Relaxed crystal structures

LaAgO3 (R-3c), relaxed in r2SCAN:
{"group": "R-3c", "cell": {"a": 5.878, "c": 13.514}, "sites": [["Ag", "6b", 0, 0, 0], ["La", "6a", 0, 0, 0.25], ["O", "18e", 0.4046, 0, 0.25]]}

LaAgHf2N4 (P-3m1), relaxed in r2SCAN:
{"group": "P-3m1", "cell": {"a": 3.383, "c": 11.855}, "sites": [["La", "1a", 0, 0, 0], ["Ag", "1b", 0, 0, 0.5], ["N", "2d", "1/3", "2/3", 0.1354], ["Hf", "2d", "2/3", "1/3", 0.2544], ["N", "2c", 0, 0, 0.3236]]}

CaLaAgSe3 (Pnma), relaxed in r2SCAN:
{"group": "Pnma", "cell": {"a": 10.729, "b": 4.164, "c": 13.743}, "sites": [["La", "4c", 0.776, 0.25, -0.0077], ["Ca", "4c", 0.0189, 0.25, 0.7419], ["Ag", "4c", 0.2338, 0.25, 0.2321], ["Se", "4c", 0.0457, 0.25, 0.1062], ["Se", "4c", 0.4068, 0.25, 0.099], ["Se", "4c", 0.2636, 0.25, 0.8497]]}

CaLaAgSe2S (Pnma), relaxed in r2SCAN:
{"group": "Pnma", "cell": {"a": 10.756, "b": 4.101, "c": 13.648}, "sites": [["La", "4c", 0.7779, 0.25, -0.0139], ["Ca", "4c", 0.0288, 0.25, 0.7371], ["Ag", "4c", 0.2245, 0.25, 0.2357], ["Se", "4c", 0.0383, 0.25, 0.1087], ["S", "4c", 0.3895, 0.25, 0.1059], ["Se", "4c", 0.273, 0.25, 0.8549]]}

CaLaAgS3 (Pnma), relaxed in r2SCAN:
{"group": "Pnma", "cell": {"a": 10.354, "b": 4.021, "c": 13.2}, "sites": [["La", "4c", 0.7794, 0.25, -0.0058], ["Ca", "4c", 0.0206, 0.25, 0.7394], ["Ag", "4c", 0.2288, 0.25, 0.2347], ["S", "4c", 0.0443, 0.25, 0.108], ["S", "4c", 0.4001, 0.25, 0.1006], ["S", "4c", 0.2628, 0.25, 0.8495]]}

CaLaAgSeS2 (Pnma), relaxed in r2SCAN:
{"group": "Pnma", "cell": {"a": 10.33, "b": 4.076, "c": 13.367}, "sites": [["La", "4c", 0.7228, 0.25, -0.0004], ["Ca", "4c", -0.0133, 0.25, 0.7537], ["Ag", "4c", 0.2651, 0.25, 0.2323], ["Se", "4c", 0.0846, 0.25, 0.0967], ["S", "4c", 0.4492, 0.25, 0.1051], ["S", "4c", 0.2426, 0.25, 0.8462]]}

CaLaAgSe2S (Cmcm), relaxed in r2SCAN:
{"group": "Cmcm", "cell": {"a": 4.145, "b": 13.583, "c": 10.254}, "sites": [["Ag", "4c", 0, 0.4831, 0.25], ["Ca", "4a", 0, 0, 0], ["La", "4c", 0, 0.7455, 0.25], ["Se", "8f", 0, 0.3492, 0.0645], ["S", "4c", 0, 0.094, 0.25]]}

Ca2La2Ag2Se3S3 (Pmn21), relaxed in r2SCAN:
{"group": "Pmn2_1", "cell": {"a": 4.112, "b": 10.272, "c": 13.482}, "sites": [["La", "2a", 0, 0.4956, 0.002], ["La", "2a", 0, 0.01, 0.4987], ["Ca", "2a", 0, 0.7511, 0.7494], ["Ca", "2a", 0, 0.2484, 0.7441], ["Ag", "2a", 0, 0.9989, 0.2324], ["Ag", "2a", 0, 0.499, 0.2672], ["S", "2a", 0, 0.8203, 0.1033], ["Se", "2a", 0, 0.3141, 0.4028], ["Se", "2a", 0, 0.1838, 0.0977], ["Se", "2a", 0, 0.6871, 0.3977], ["S", "2a", 0, -0.0012, 0.8449], ["S", "2a", 0, 0.5007, 0.6546]]}

CaLaAgSeS2 (Pnma), relaxed in r2SCAN:
{"group": "Pnma", "cell": {"a": 8.613, "b": 4.074, "c": 16.33}, "sites": [["La", "4c", 0.1107, 0.25, 0.7835], ["Ca", "4c", 0.2049, 0.25, 0.0428], ["Ag", "4c", 0.0993, 0.25, 0.389], ["Se", "4c", 0.0859, 0.25, 0.6], ["S", "4c", 0.1555, 0.25, 0.2276], ["S", "4c", 0.3824, 0.25, 0.4224]]}

CaLaAgSeS2 (Imm2), relaxed in r2SCAN:
{"group": "Imm2", "cell": {"a": 4.251, "b": 5.659, "c": 12.468}, "sites": [["Ag", "2a", 0, 0, 0.012], ["La", "2a", 0, 0, 0.3385], ["Ca", "2a", 0, 0, 0.6755], ["Se", "2b", 0, 0.5, 0.0105], ["S", "2b", 0, 0.5, 0.327], ["S", "2b", 0, 0.5, 0.6821]]}

CaLaAgSeS2 (R3m), relaxed in r2SCAN:
{"group": "R3m", "cell": {"a": 4.281, "c": 29.739}, "sites": [["La", "3a", 0, 0, 0], ["S", "3a", 0, 0, 0.3913], ["Ca", "3a", 0, 0, 0.7839], ["Se", "3a", 0, 0, 0.1673], ["Ag", "3a", 0, 0, 0.5374], ["S", "3a", 0, 0, 0.6222]]}
